Relaxed structures from a DFT study of the Ru adatom on hcp Ru(10-11)

They can include metastable forms and reference structures, such as a clean host or a free molecule. Learned potentials proposed many of the starting structures, and made any amorphous part.

The clean face (Ru10), relaxed in r2SCAN with the first 4 atoms held:
10
Lattice="2.7042 0 0 1.3521 4.863 0 0 0 24" pbc="T T F"
Ru 1.352 3.953 6.5
Ru 1.352 1.334 6.842
Ru 2.704 2.826 8.552
Ru 2.704 0.206 8.895
Ru 1.352 1.699 10.605
Ru 2.704 3.943 10.944
Ru 2.704 0.559 12.691
Ru 1.352 2.793 13.02
Ru 2.704 4.329 14.676
Ru 2.704 1.673 14.953

A slab (Ru80), relaxed in r2SCAN with the first 32 atoms held:
80
Lattice="10.8169 0 0 5.4085 9.726 0 0 0 24" pbc="T T F"
Ru 4.056 3.953 6.5
Ru 6.761 3.953 6.5
Ru 9.465 3.953 6.5
Ru 12.169 3.953 6.5
Ru 5.409 8.816 6.5
Ru 8.113 8.816 6.5
Ru 10.817 8.816 6.5
Ru 13.521 8.816 6.5
Ru 1.352 1.334 6.842
Ru 4.056 1.334 6.842
Ru 6.761 1.334 6.842
Ru 9.465 1.334 6.842
Ru 5.409 6.197 6.842
Ru 8.113 6.197 6.842
Ru 10.817 6.197 6.842
Ru 13.521 6.197 6.842
Ru 2.704 2.826 8.552
Ru 5.409 2.826 8.552
Ru 8.113 2.826 8.552
Ru 10.817 2.826 8.552
Ru 6.761 7.689 8.552
Ru 9.465 7.689 8.552
Ru 12.169 7.689 8.552
Ru 14.873 7.689 8.552
Ru 2.704 0.206 8.895
Ru 5.409 0.206 8.895
Ru 8.113 0.206 8.895
Ru 10.817 0.206 8.895
Ru 4.056 5.069 8.895
Ru 6.761 5.069 8.895
Ru 9.465 5.069 8.895
Ru 12.169 5.069 8.895
Ru 1.352 1.7 10.605
Ru 4.056 1.7 10.605
Ru 6.761 1.7 10.605
Ru 9.465 1.7 10.605
Ru 5.409 6.564 10.605
Ru 8.113 6.564 10.605
Ru 10.817 6.564 10.605
Ru 13.521 6.564 10.605
Ru 2.704 3.944 10.944
Ru 5.409 3.944 10.944
Ru 8.113 3.944 10.944
Ru 10.817 3.944 10.944
Ru 6.761 8.807 10.944
Ru 9.465 8.807 10.944
Ru 12.169 8.807 10.944
Ru 14.873 8.807 10.944
Ru 2.704 0.561 12.691
Ru 5.409 0.561 12.691
Ru 8.113 0.561 12.691
Ru 10.817 0.561 12.691
Ru 4.056 5.424 12.691
Ru 6.761 5.424 12.691
Ru 9.465 5.424 12.691
Ru 12.169 5.424 12.691
Ru 4.056 2.795 13.02
Ru 6.761 2.795 13.02
Ru 9.465 2.795 13.02
Ru 12.169 2.795 13.02
Ru 5.409 7.658 13.02
Ru 8.113 7.658 13.02
Ru 10.817 7.658 13.02
Ru 13.521 7.658 13.02
Ru 2.704 4.33 14.674
Ru 5.409 4.33 14.674
Ru 8.113 4.33 14.674
Ru 10.817 4.33 14.674
Ru 6.761 9.193 14.674
Ru 9.465 9.193 14.674
Ru 12.169 9.193 14.674
Ru 14.873 9.193 14.674
Ru 2.704 1.673 14.952
Ru 5.409 1.673 14.952
Ru 8.113 1.673 14.952
Ru 10.817 1.673 14.952
Ru 4.056 6.536 14.952
Ru 6.761 6.536 14.952
Ru 9.465 6.536 14.952
Ru 12.169 6.536 14.952

A slab (Ru81), relaxed in r2SCAN with the first 32 atoms held:
81
Lattice="10.8169 0 0 5.4085 9.726 0 0 0 24" pbc="T T F"
Ru 4.056 3.953 6.5
Ru 6.761 3.953 6.5
Ru 9.465 3.953 6.5
Ru 12.169 3.953 6.5
Ru 5.409 8.816 6.5
Ru 8.113 8.816 6.5
Ru 10.817 8.816 6.5
Ru 13.521 8.816 6.5
Ru 1.352 1.334 6.842
Ru 4.056 1.334 6.842
Ru 6.761 1.334 6.842
Ru 9.465 1.334 6.842
Ru 5.409 6.197 6.842
Ru 8.113 6.197 6.842
Ru 10.817 6.197 6.842
Ru 13.521 6.197 6.842
Ru 2.704 2.826 8.552
Ru 5.409 2.826 8.552
Ru 8.113 2.826 8.552
Ru 10.817 2.826 8.552
Ru 6.761 7.689 8.552
Ru 9.465 7.689 8.552
Ru 12.169 7.689 8.552
Ru 14.873 7.689 8.552
Ru 2.704 0.206 8.895
Ru 5.409 0.206 8.895
Ru 8.113 0.206 8.895
Ru 10.817 0.206 8.895
Ru 4.056 5.069 8.895
Ru 6.761 5.069 8.895
Ru 9.465 5.069 8.895
Ru 12.169 5.069 8.895
Ru 1.352 1.698 10.612
Ru 4.056 1.7 10.6
Ru 6.761 1.696 10.6
Ru 9.465 1.7 10.6
Ru 5.408 6.566 10.606
Ru 8.113 6.566 10.606
Ru 10.82 6.563 10.611
Ru 13.518 6.563 10.611
Ru 5.411 3.945 10.941
Ru 8.11 3.945 10.941
Ru 6.761 8.799 10.945
Ru 9.462 8.811 10.946
Ru 12.169 8.807 10.944
Ru 14.876 8.811 10.946
Ru 2.7 3.943 10.954
Ru 10.821 3.943 10.954
Ru 2.705 0.561 12.694
Ru 5.404 0.556 12.685
Ru 8.117 0.556 12.685
Ru 10.816 0.561 12.694
Ru 4.069 5.438 12.663
Ru 6.761 5.422 12.685
Ru 9.452 5.438 12.664
Ru 12.169 5.432 12.696
Ru 4.061 2.799 13.008
Ru 6.761 2.788 13.017
Ru 9.46 2.799 13.008
Ru 12.169 2.8 13.022
Ru 5.408 7.67 13.026
Ru 8.113 7.67 13.026
Ru 10.819 7.653 13.023
Ru 13.519 7.653 13.023
Ru 2.726 4.316 14.733
Ru 5.402 4.336 14.666
Ru 8.119 4.336 14.666
Ru 10.795 4.316 14.733
Ru 6.761 9.2 14.675
Ru 9.473 9.189 14.68
Ru 12.169 9.199 14.669
Ru 14.864 9.189 14.68
Ru 5.401 1.666 14.945
Ru 8.12 1.666 14.945
Ru 4.06 6.522 14.949
Ru 6.761 6.533 14.945
Ru 9.461 6.522 14.949
Ru 2.783 1.698 15.025
Ru 10.738 1.699 15.025
Ru 12.169 6.551 14.972
Ru 12.169 3.111 16.433

A slab (Ru81), relaxed in r2SCAN with the first 32 atoms held:
81
Lattice="10.8169 0 0 5.4085 9.726 0 0 0 24" pbc="T T F"
Ru 4.056 3.953 6.5
Ru 6.761 3.953 6.5
Ru 9.465 3.953 6.5
Ru 12.169 3.953 6.5
Ru 5.409 8.816 6.5
Ru 8.113 8.816 6.5
Ru 10.817 8.816 6.5
Ru 13.521 8.816 6.5
Ru 1.352 1.334 6.842
Ru 4.056 1.334 6.842
Ru 6.761 1.334 6.842
Ru 9.465 1.334 6.842
Ru 5.409 6.197 6.842
Ru 8.113 6.197 6.842
Ru 10.817 6.197 6.842
Ru 13.521 6.197 6.842
Ru 2.704 2.826 8.552
Ru 5.409 2.826 8.552
Ru 8.113 2.826 8.552
Ru 10.817 2.826 8.552
Ru 6.761 7.689 8.552
Ru 9.465 7.689 8.552
Ru 12.169 7.689 8.552
Ru 14.873 7.689 8.552
Ru 2.704 0.206 8.895
Ru 5.409 0.206 8.895
Ru 8.113 0.206 8.895
Ru 10.817 0.206 8.895
Ru 4.056 5.069 8.895
Ru 6.761 5.069 8.895
Ru 9.465 5.069 8.895
Ru 12.169 5.069 8.895
Ru 1.352 1.69 10.616
Ru 4.056 1.695 10.599
Ru 6.761 1.699 10.598
Ru 9.465 1.695 10.599
Ru 5.409 6.57 10.611
Ru 8.112 6.57 10.611
Ru 10.818 6.564 10.608
Ru 13.521 6.564 10.608
Ru 5.408 3.951 10.938
Ru 8.113 3.951 10.938
Ru 6.761 8.802 10.944
Ru 9.462 8.808 10.949
Ru 12.169 8.809 10.944
Ru 14.876 8.808 10.949
Ru 2.698 3.937 10.952
Ru 10.823 3.937 10.952
Ru 2.713 0.569 12.692
Ru 5.402 0.56 12.689
Ru 8.12 0.56 12.689
Ru 10.808 0.569 12.692
Ru 4.053 5.419 12.684
Ru 6.761 5.433 12.689
Ru 9.468 5.419 12.684
Ru 12.169 5.421 12.696
Ru 4.081 2.811 12.979
Ru 6.761 2.788 13.016
Ru 9.439 2.811 12.979
Ru 12.169 2.801 13.003
Ru 5.4 7.679 13.026
Ru 8.121 7.679 13.026
Ru 10.825 7.654 13.026
Ru 13.513 7.653 13.026
Ru 2.718 4.295 14.67
Ru 5.409 4.33 14.669
Ru 8.112 4.33 14.669
Ru 10.803 4.295 14.669
Ru 6.761 9.171 14.707
Ru 9.488 9.177 14.69
Ru 12.169 9.214 14.671
Ru 14.85 9.177 14.691
Ru 5.389 1.681 14.944
Ru 8.133 1.681 14.944
Ru 4.052 6.526 14.947
Ru 6.761 6.536 14.943
Ru 9.47 6.526 14.947
Ru 12.169 6.531 14.958
Ru 2.793 1.681 15.058
Ru 10.728 1.681 15.059
Ru 1.352 0.927 16.727

The clean face (Ru12), relaxed in r2SCAN with the first 6 atoms held:
12
Lattice="2.7042 0 0 1.3521 4.863 0 0 0 26" pbc="T T F"
Ru 1.352 0.218 6.5
Ru 2.704 2.462 6.842
Ru 1.352 3.953 8.553
Ru 1.352 1.334 8.895
Ru 2.704 2.826 10.605
Ru 2.704 0.206 10.947
Ru 1.352 1.696 12.65
Ru 2.704 3.942 12.993
Ru 2.704 0.559 14.741
Ru 1.352 2.794 15.06
Ru 2.704 4.331 16.718
Ru 2.704 1.677 17.002

A slab (Ru144), relaxed in r2SCAN with the first 72 atoms held:
144
Lattice="8.1127 -9.726 0 8.1127 9.726 0 0 0 26" pbc="T T F"
Ru 5.409 -4.645 6.5
Ru 8.113 -4.645 6.5
Ru 10.817 -4.645 6.5
Ru 1.352 0.218 6.5
Ru 4.056 0.218 6.5
Ru 6.761 0.218 6.5
Ru 9.465 0.218 6.5
Ru 12.169 0.218 6.5
Ru 14.873 0.218 6.5
Ru 5.409 5.081 6.5
Ru 8.113 5.081 6.5
Ru 10.817 5.081 6.5
Ru 8.113 -7.264 6.842
Ru 4.056 -2.401 6.842
Ru 6.761 -2.401 6.842
Ru 9.465 -2.401 6.842
Ru 12.169 -2.401 6.842
Ru 2.704 2.462 6.842
Ru 5.409 2.462 6.842
Ru 8.113 2.462 6.842
Ru 10.817 2.462 6.842
Ru 13.521 2.462 6.842
Ru 6.761 7.325 6.842
Ru 9.465 7.325 6.842
Ru 6.761 -5.773 8.553
Ru 9.465 -5.773 8.553
Ru 2.704 -0.91 8.553
Ru 5.409 -0.91 8.553
Ru 8.113 -0.91 8.553
Ru 10.817 -0.91 8.553
Ru 13.521 -0.91 8.553
Ru 4.056 3.953 8.553
Ru 6.761 3.953 8.553
Ru 9.465 3.953 8.553
Ru 12.169 3.953 8.553
Ru 8.113 8.816 8.553
Ru 5.409 -3.529 8.895
Ru 8.113 -3.529 8.895
Ru 10.817 -3.529 8.895
Ru 1.352 1.334 8.895
Ru 4.056 1.334 8.895
Ru 6.761 1.334 8.895
Ru 9.465 1.334 8.895
Ru 12.169 1.334 8.895
Ru 14.873 1.334 8.895
Ru 5.409 6.197 8.895
Ru 8.113 6.197 8.895
Ru 10.817 6.197 8.895
Ru 8.113 -6.9 10.605
Ru 4.056 -2.037 10.605
Ru 6.761 -2.037 10.605
Ru 9.465 -2.037 10.605
Ru 12.169 -2.037 10.605
Ru 2.704 2.826 10.605
Ru 5.409 2.826 10.605
Ru 8.113 2.826 10.605
Ru 10.817 2.826 10.605
Ru 13.521 2.826 10.605
Ru 6.761 7.689 10.605
Ru 9.465 7.689 10.605
Ru 8.113 -9.52 10.947
Ru 4.056 -4.657 10.947
Ru 6.761 -4.657 10.947
Ru 9.465 -4.657 10.947
Ru 12.169 -4.657 10.947
Ru 2.704 0.206 10.947
Ru 5.408 0.206 10.947
Ru 8.113 0.206 10.947
Ru 10.817 0.206 10.947
Ru 13.521 0.206 10.947
Ru 6.761 5.069 10.947
Ru 9.465 5.069 10.947
Ru 6.761 -8.03 12.65
Ru 9.465 -8.03 12.65
Ru 2.704 -3.167 12.65
Ru 5.409 -3.167 12.65
Ru 8.113 -3.167 12.65
Ru 10.817 -3.167 12.65
Ru 13.521 -3.167 12.65
Ru 4.056 1.696 12.65
Ru 6.761 1.696 12.65
Ru 9.465 1.696 12.65
Ru 12.169 1.696 12.65
Ru 8.113 6.559 12.65
Ru 5.409 -5.785 12.994
Ru 8.113 -5.785 12.994
Ru 10.817 -5.785 12.994
Ru 1.352 -0.921 12.994
Ru 4.056 -0.921 12.994
Ru 6.761 -0.921 12.994
Ru 9.465 -0.921 12.994
Ru 12.169 -0.921 12.994
Ru 14.873 -0.921 12.994
Ru 5.409 3.942 12.994
Ru 8.113 3.941 12.994
Ru 10.817 3.941 12.994
Ru 8.113 -9.164 14.742
Ru 4.056 -4.301 14.742
Ru 6.761 -4.301 14.742
Ru 9.465 -4.301 14.742
Ru 12.169 -4.301 14.742
Ru 2.704 0.561 14.742
Ru 5.409 0.561 14.742
Ru 8.113 0.562 14.742
Ru 10.817 0.561 14.742
Ru 13.521 0.561 14.742
Ru 6.761 5.425 14.742
Ru 9.465 5.425 14.742
Ru 6.761 -6.93 15.063
Ru 9.465 -6.93 15.063
Ru 2.704 -2.067 15.063
Ru 5.409 -2.067 15.063
Ru 8.113 -2.067 15.063
Ru 10.817 -2.067 15.063
Ru 13.521 -2.067 15.063
Ru 4.056 2.796 15.063
Ru 6.761 2.796 15.063
Ru 9.465 2.796 15.063
Ru 12.169 2.796 15.063
Ru 8.113 7.659 15.063
Ru 5.409 -5.393 16.72
Ru 8.113 -5.393 16.72
Ru 10.817 -5.393 16.72
Ru 1.352 -0.53 16.72
Ru 4.056 -0.53 16.72
Ru 6.761 -0.53 16.72
Ru 9.465 -0.53 16.72
Ru 12.169 -0.53 16.72
Ru 14.873 -0.53 16.72
Ru 5.409 4.333 16.72
Ru 8.113 4.333 16.72
Ru 10.817 4.333 16.72
Ru 8.113 -8.047 17.003
Ru 4.056 -3.184 17.003
Ru 6.761 -3.184 17.003
Ru 9.465 -3.184 17.003
Ru 12.169 -3.184 17.003
Ru 2.704 1.679 17.003
Ru 5.409 1.679 17.003
Ru 8.113 1.679 17.003
Ru 10.817 1.679 17.003
Ru 13.521 1.679 17.003
Ru 6.761 6.542 17.003
Ru 9.465 6.542 17.003

A slab (Ru145), relaxed in r2SCAN with the first 72 atoms held:
145
Lattice="8.1127 -9.726 0 8.1127 9.726 0 0 0 26" pbc="T T F"
Ru 5.409 -4.645 6.5
Ru 8.113 -4.645 6.5
Ru 10.817 -4.645 6.5
Ru 1.352 0.218 6.5
Ru 4.056 0.218 6.5
Ru 6.761 0.218 6.5
Ru 9.465 0.218 6.5
Ru 12.169 0.218 6.5
Ru 14.873 0.218 6.5
Ru 5.409 5.081 6.5
Ru 8.113 5.081 6.5
Ru 10.817 5.081 6.5
Ru 8.113 -7.264 6.842
Ru 4.056 -2.401 6.842
Ru 6.761 -2.401 6.842
Ru 9.465 -2.401 6.842
Ru 12.169 -2.401 6.842
Ru 2.704 2.462 6.842
Ru 5.409 2.462 6.842
Ru 8.113 2.462 6.842
Ru 10.817 2.462 6.842
Ru 13.521 2.462 6.842
Ru 6.761 7.325 6.842
Ru 9.465 7.325 6.842
Ru 6.761 -5.773 8.553
Ru 9.465 -5.773 8.553
Ru 2.704 -0.91 8.553
Ru 5.409 -0.91 8.553
Ru 8.113 -0.91 8.553
Ru 10.817 -0.91 8.553
Ru 13.521 -0.91 8.553
Ru 4.056 3.953 8.553
Ru 6.761 3.953 8.553
Ru 9.465 3.953 8.553
Ru 12.169 3.953 8.553
Ru 8.113 8.816 8.553
Ru 5.409 -3.529 8.895
Ru 8.113 -3.529 8.895
Ru 10.817 -3.529 8.895
Ru 1.352 1.334 8.895
Ru 4.056 1.334 8.895
Ru 6.761 1.334 8.895
Ru 9.465 1.334 8.895
Ru 12.169 1.334 8.895
Ru 14.873 1.334 8.895
Ru 5.409 6.197 8.895
Ru 8.113 6.197 8.895
Ru 10.817 6.197 8.895
Ru 8.113 -6.9 10.605
Ru 4.056 -2.037 10.605
Ru 6.761 -2.037 10.605
Ru 9.465 -2.037 10.605
Ru 12.169 -2.037 10.605
Ru 2.704 2.826 10.605
Ru 5.409 2.826 10.605
Ru 8.113 2.826 10.605
Ru 10.817 2.826 10.605
Ru 13.521 2.826 10.605
Ru 6.761 7.689 10.605
Ru 9.465 7.689 10.605
Ru 8.113 -9.52 10.947
Ru 4.056 -4.657 10.947
Ru 6.761 -4.657 10.947
Ru 9.465 -4.657 10.947
Ru 12.169 -4.657 10.947
Ru 2.704 0.206 10.947
Ru 5.408 0.206 10.947
Ru 8.113 0.206 10.947
Ru 10.817 0.206 10.947
Ru 13.521 0.206 10.947
Ru 6.761 5.069 10.947
Ru 9.465 5.069 10.947
Ru 6.761 -8.03 12.647
Ru 5.406 -3.164 12.649
Ru 13.524 -3.164 12.649
Ru 4.056 1.696 12.647
Ru 6.762 1.695 12.648
Ru 9.465 1.692 12.647
Ru 12.168 1.695 12.648
Ru 9.465 -8.032 12.656
Ru 2.704 -3.163 12.652
Ru 8.114 -3.17 12.656
Ru 10.815 -3.17 12.656
Ru 8.113 6.563 12.652
Ru 5.405 -5.785 12.991
Ru 8.117 -5.786 13.005
Ru 10.812 -5.786 13.005
Ru 1.352 -0.929 12.997
Ru 4.053 -0.916 12.998
Ru 6.761 -0.921 12.994
Ru 9.465 -0.924 12.995
Ru 12.169 -0.921 12.994
Ru 14.876 -0.917 12.998
Ru 5.411 3.941 12.991
Ru 8.114 3.943 12.994
Ru 10.816 3.943 12.995
Ru 8.116 -9.165 14.744
Ru 4.054 -4.3 14.741
Ru 6.75 -4.292 14.714
Ru 9.465 -4.291 14.748
Ru 12.18 -4.291 14.714
Ru 2.701 0.561 14.744
Ru 5.407 0.556 14.737
Ru 8.116 0.561 14.742
Ru 10.814 0.561 14.742
Ru 13.523 0.556 14.737
Ru 6.762 5.426 14.741
Ru 9.465 5.428 14.742
Ru 6.755 -6.928 15.051
Ru 9.465 -6.925 15.065
Ru 2.708 -2.06 15.068
Ru 5.407 -2.066 15.063
Ru 8.114 -2.07 15.064
Ru 10.815 -2.07 15.064
Ru 13.522 -2.066 15.063
Ru 4.062 2.798 15.051
Ru 6.76 2.793 15.062
Ru 9.465 2.797 15.063
Ru 12.17 2.793 15.061
Ru 8.109 7.666 15.068
Ru 5.417 -5.393 16.711
Ru 1.352 -0.52 16.715
Ru 4.061 -0.529 16.723
Ru 6.76 -0.536 16.721
Ru 9.465 -0.531 16.722
Ru 12.169 -0.536 16.721
Ru 14.869 -0.529 16.723
Ru 5.4 4.333 16.711
Ru 8.114 4.338 16.72
Ru 10.816 4.338 16.72
Ru 8.098 -5.407 16.771
Ru 10.832 -5.407 16.771
Ru 4.065 -3.191 17.006
Ru 6.757 -3.194 16.995
Ru 9.465 -3.171 17.023
Ru 12.173 -3.194 16.995
Ru 5.411 1.666 16.995
Ru 8.118 1.68 17.005
Ru 10.812 1.68 17.005
Ru 13.518 1.666 16.995
Ru 6.752 6.535 17.006
Ru 9.465 6.543 17.006
Ru 8.03 -8.02 17.077
Ru 2.786 1.706 17.077
Ru 9.465 -6.618 18.484

A slab (Ru145), relaxed in r2SCAN with the first 72 atoms held:
145
Lattice="8.1127 -9.726 0 8.1127 9.726 0 0 0 26" pbc="T T F"
Ru 5.409 -4.645 6.5
Ru 8.113 -4.645 6.5
Ru 10.817 -4.645 6.5
Ru 1.352 0.218 6.5
Ru 4.056 0.218 6.5
Ru 6.761 0.218 6.5
Ru 9.465 0.218 6.5
Ru 12.169 0.218 6.5
Ru 14.873 0.218 6.5
Ru 5.409 5.081 6.5
Ru 8.113 5.081 6.5
Ru 10.817 5.081 6.5
Ru 8.113 -7.264 6.842
Ru 4.056 -2.401 6.842
Ru 6.761 -2.401 6.842
Ru 9.465 -2.401 6.842
Ru 12.169 -2.401 6.842
Ru 2.704 2.462 6.842
Ru 5.409 2.462 6.842
Ru 8.113 2.462 6.842
Ru 10.817 2.462 6.842
Ru 13.521 2.462 6.842
Ru 6.761 7.325 6.842
Ru 9.465 7.325 6.842
Ru 6.761 -5.773 8.553
Ru 9.465 -5.773 8.553
Ru 2.704 -0.91 8.553
Ru 5.409 -0.91 8.553
Ru 8.113 -0.91 8.553
Ru 10.817 -0.91 8.553
Ru 13.521 -0.91 8.553
Ru 4.056 3.953 8.553
Ru 6.761 3.953 8.553
Ru 9.465 3.953 8.553
Ru 12.169 3.953 8.553
Ru 8.113 8.816 8.553
Ru 5.409 -3.529 8.895
Ru 8.113 -3.529 8.895
Ru 10.817 -3.529 8.895
Ru 1.352 1.334 8.895
Ru 4.056 1.334 8.895
Ru 6.761 1.334 8.895
Ru 9.465 1.334 8.895
Ru 12.169 1.334 8.895
Ru 14.873 1.334 8.895
Ru 5.409 6.197 8.895
Ru 8.113 6.197 8.895
Ru 10.817 6.197 8.895
Ru 8.113 -6.9 10.605
Ru 4.056 -2.037 10.605
Ru 6.761 -2.037 10.605
Ru 9.465 -2.037 10.605
Ru 12.169 -2.037 10.605
Ru 2.704 2.826 10.605
Ru 5.409 2.826 10.605
Ru 8.113 2.826 10.605
Ru 10.817 2.826 10.605
Ru 13.521 2.826 10.605
Ru 6.761 7.689 10.605
Ru 9.465 7.689 10.605
Ru 8.113 -9.52 10.947
Ru 4.056 -4.657 10.947
Ru 6.761 -4.657 10.947
Ru 9.465 -4.657 10.947
Ru 12.169 -4.657 10.947
Ru 2.704 0.206 10.947
Ru 5.408 0.206 10.947
Ru 8.113 0.206 10.947
Ru 10.817 0.206 10.947
Ru 13.521 0.206 10.947
Ru 6.761 5.069 10.947
Ru 9.465 5.069 10.947
Ru 6.76 -8.033 12.645
Ru 4.057 1.693 12.645
Ru 6.763 1.695 12.647
Ru 9.465 1.695 12.649
Ru 12.166 1.695 12.647
Ru 9.465 -8.039 12.662
Ru 2.704 -3.16 12.655
Ru 5.409 -3.163 12.651
Ru 8.113 -3.17 12.653
Ru 10.817 -3.17 12.653
Ru 13.521 -3.163 12.651
Ru 8.113 6.566 12.655
Ru 5.408 -5.783 12.989
Ru 8.118 -5.791 13.004
Ru 10.812 -5.791 13.004
Ru 1.352 -0.922 12.996
Ru 4.054 -0.918 12.999
Ru 6.762 -0.92 12.996
Ru 9.465 -0.925 12.994
Ru 12.167 -0.92 12.996
Ru 14.876 -0.918 12.999
Ru 5.409 3.943 12.989
Ru 8.116 3.945 12.992
Ru 10.814 3.945 12.992
Ru 8.105 -9.155 14.741
Ru 4.056 -4.31 14.738
Ru 6.764 -4.297 14.74
Ru 9.465 -4.303 14.747
Ru 12.166 -4.297 14.74
Ru 2.712 0.571 14.741
Ru 5.404 0.561 14.741
Ru 8.118 0.561 14.742
Ru 10.812 0.561 14.742
Ru 13.526 0.561 14.741
Ru 6.761 5.416 14.738
Ru 9.465 5.433 14.741
Ru 6.732 -6.914 15.023
Ru 9.465 -6.922 15.046
Ru 4.085 2.812 15.023
Ru 5.411 -2.07 15.064
Ru 8.116 -2.067 15.068
Ru 10.814 -2.067 15.068
Ru 13.518 -2.07 15.064
Ru 2.71 -2.047 15.066
Ru 6.763 2.793 15.063
Ru 9.465 2.798 15.058
Ru 12.167 2.793 15.063
Ru 8.107 7.679 15.066
Ru 5.411 -5.389 16.715
Ru 8.096 -5.434 16.714
Ru 10.833 -5.434 16.714
Ru 1.352 -0.55 16.748
Ru 4.078 -0.54 16.732
Ru 6.758 -0.523 16.721
Ru 9.465 -0.537 16.73
Ru 12.172 -0.523 16.721
Ru 14.852 -0.54 16.732
Ru 5.406 4.337 16.715
Ru 8.115 4.334 16.721
Ru 10.815 4.334 16.721
Ru 4.058 -3.19 16.997
Ru 6.769 -3.19 17.007
Ru 9.465 -3.192 17.005
Ru 12.16 -3.19 17.007
Ru 5.4 1.685 16.998
Ru 8.121 1.676 17.002
Ru 10.809 1.676 17.002
Ru 13.529 1.685 16.998
Ru 6.759 6.536 16.997
Ru 9.465 6.547 16.996
Ru 8.024 -8.037 17.116
Ru 2.793 1.689 17.116
Ru 1.351 0.912 18.776
